Relaxed crystal structures

AsTeBr (P3m1), relaxed in r2SCAN+rVV10:
{"group": "P3m1", "cell": {"a": 3.939, "c": 6.406}, "sites": [["As", "1a", 0, 0, 0], ["Te", "1c", "2/3", "1/3", 0.7536], ["Br", "1b", "1/3", "2/3", 0.2797]]}

MgPtTe2Br2 (P3m1), relaxed in r2SCAN+rVV10:
{"group": "P3m1", "cell": {"a": 3.926, "c": 12.592}, "sites": [["Pt", "1a", 0, 0, 0], ["Te", "1b", "1/3", "2/3", 0.1127], ["Te", "1c", "2/3", "1/3", 0.8871], ["Br", "1c", "2/3", "1/3", 0.3844], ["Mg", "1b", "1/3", "2/3", 0.5007], ["Br", "1a", 0, 0, 0.617]]}

MgGa2Te2Br2 (P3m1), relaxed in r2SCAN+rVV10:
{"group": "P3m1", "cell": {"a": 3.993, "c": 14.772}, "sites": [["Ga", "1a", 0, 0, 0.0828], ["Ga", "1a", 0, 0, 0.9189], ["Te", "1b", "1/3", "2/3", 0.1702], ["Te", "1b", "1/3", "2/3", 0.8314], ["Br", "1c", "2/3", "1/3", 0.4031], ["Mg", "1b", "1/3", "2/3", 0.5006], ["Br", "1a", 0, 0, 0.598]]}

MgGa2Te2Cl2 (P3m1), relaxed in r2SCAN+rVV10:
{"group": "P3m1", "cell": {"a": 3.938, "c": 14.239}, "sites": [["Ga", "1a", 0, 0, 0.0852], ["Ga", "1a", 0, 0, 0.9154], ["Te", "1b", "1/3", "2/3", 0.1776], ["Te", "1b", "1/3", "2/3", 0.8229], ["Cl", "1c", "2/3", "1/3", 0.4124], ["Mg", "1b", "1/3", "2/3", 0.5001], ["Cl", "1a", 0, 0, 0.5878]]}

MgB2Te2Cl2 (P3m1), relaxed in r2SCAN+rVV10:
{"group": "P3m1", "cell": {"a": 3.566, "c": 13.661}, "sites": [["B", "1a", 0, 0, 0.0636], ["B", "1a", 0, 0, 0.9384], ["Te", "1b", "1/3", "2/3", 0.1401], ["Te", "1b", "1/3", "2/3", 0.8619], ["Cl", "1c", "2/3", "1/3", 0.4], ["Mg", "1b", "1/3", "2/3", 0.5017], ["Cl", "1a", 0, 0, 0.6033]]}

PtGeTe2Br2 (P3m1), relaxed in r2SCAN+rVV10:
{"group": "P3m1", "cell": {"a": 3.978, "c": 12.504}, "sites": [["Pt", "1a", 0, 0, 0], ["Te", "1b", "1/3", "2/3", 0.1113], ["Te", "1c", "2/3", "1/3", 0.8884], ["Br", "1c", "2/3", "1/3", 0.3689], ["Ge", "1b", "1/3", "2/3", 0.4986], ["Br", "1a", 0, 0, 0.6282]]}

ZnPtTe2Br2 (P3m1), relaxed in r2SCAN+rVV10:
{"group": "P3m1", "cell": {"a": 3.89, "c": 12.438}, "sites": [["Pt", "1a", 0, 0, 0], ["Te", "1b", "1/3", "2/3", 0.1156], ["Te", "1c", "2/3", "1/3", 0.8842], ["Br", "1c", "2/3", "1/3", 0.3873], ["Zn", "1b", "1/3", "2/3", 0.5014], ["Br", "1a", 0, 0, 0.6152]]}

MgAl2Te2Br2 (P3m1), relaxed in r2SCAN+rVV10:
{"group": "P3m1", "cell": {"a": 4, "c": 14.947}, "sites": [["Al", "1a", 0, 0, 0.0861], ["Al", "1a", 0, 0, 0.9146], ["Te", "1b", "1/3", "2/3", 0.1733], ["Te", "1b", "1/3", "2/3", 0.8274], ["Br", "1c", "2/3", "1/3", 0.404], ["Mg", "1b", "1/3", "2/3", 0.5002], ["Br", "1a", 0, 0, 0.5963]]}

MgAl2Te2Cl2 (P3m1), relaxed in r2SCAN+rVV10:
{"group": "P3m1", "cell": {"a": 3.943, "c": 14.417}, "sites": [["Al", "1a", 0, 0, 0.0861], ["Al", "1a", 0, 0, 0.9082], ["Te", "1b", "1/3", "2/3", 0.1783], ["Te", "1b", "1/3", "2/3", 0.816], ["Cl", "1c", "2/3", "1/3", 0.4105], ["Mg", "1b", "1/3", "2/3", 0.497], ["Cl", "1a", 0, 0, 0.5835]]}

MgPtTe2Br2 (P-3m1), relaxed in r2SCAN+rVV10:
{"group": "P-3m1", "cell": {"a": 3.947, "c": 24.161}, "sites": [["Pt", "2c", 0, 0, 0.1121], ["Te", "2d", "1/3", "2/3", 0.9452], ["Te", "2d", "1/3", "2/3", 0.1715], ["Br", "2d", "1/3", "2/3", 0.6873], ["Mg", "2c", 0, 0, 0.373], ["Br", "2d", "1/3", "2/3", 0.4333]]}

MgPtTe2Br2 (P-3m1), relaxed in r2SCAN+rVV10:
{"group": "P-3m1", "cell": {"a": 3.928, "c": 12.581}, "sites": [["Pt", "1a", 0, 0, 0], ["Te", "2d", "1/3", "2/3", 0.1128], ["Mg", "1b", 0, 0, 0.5], ["Br", "2d", "1/3", "2/3", 0.6164]]}
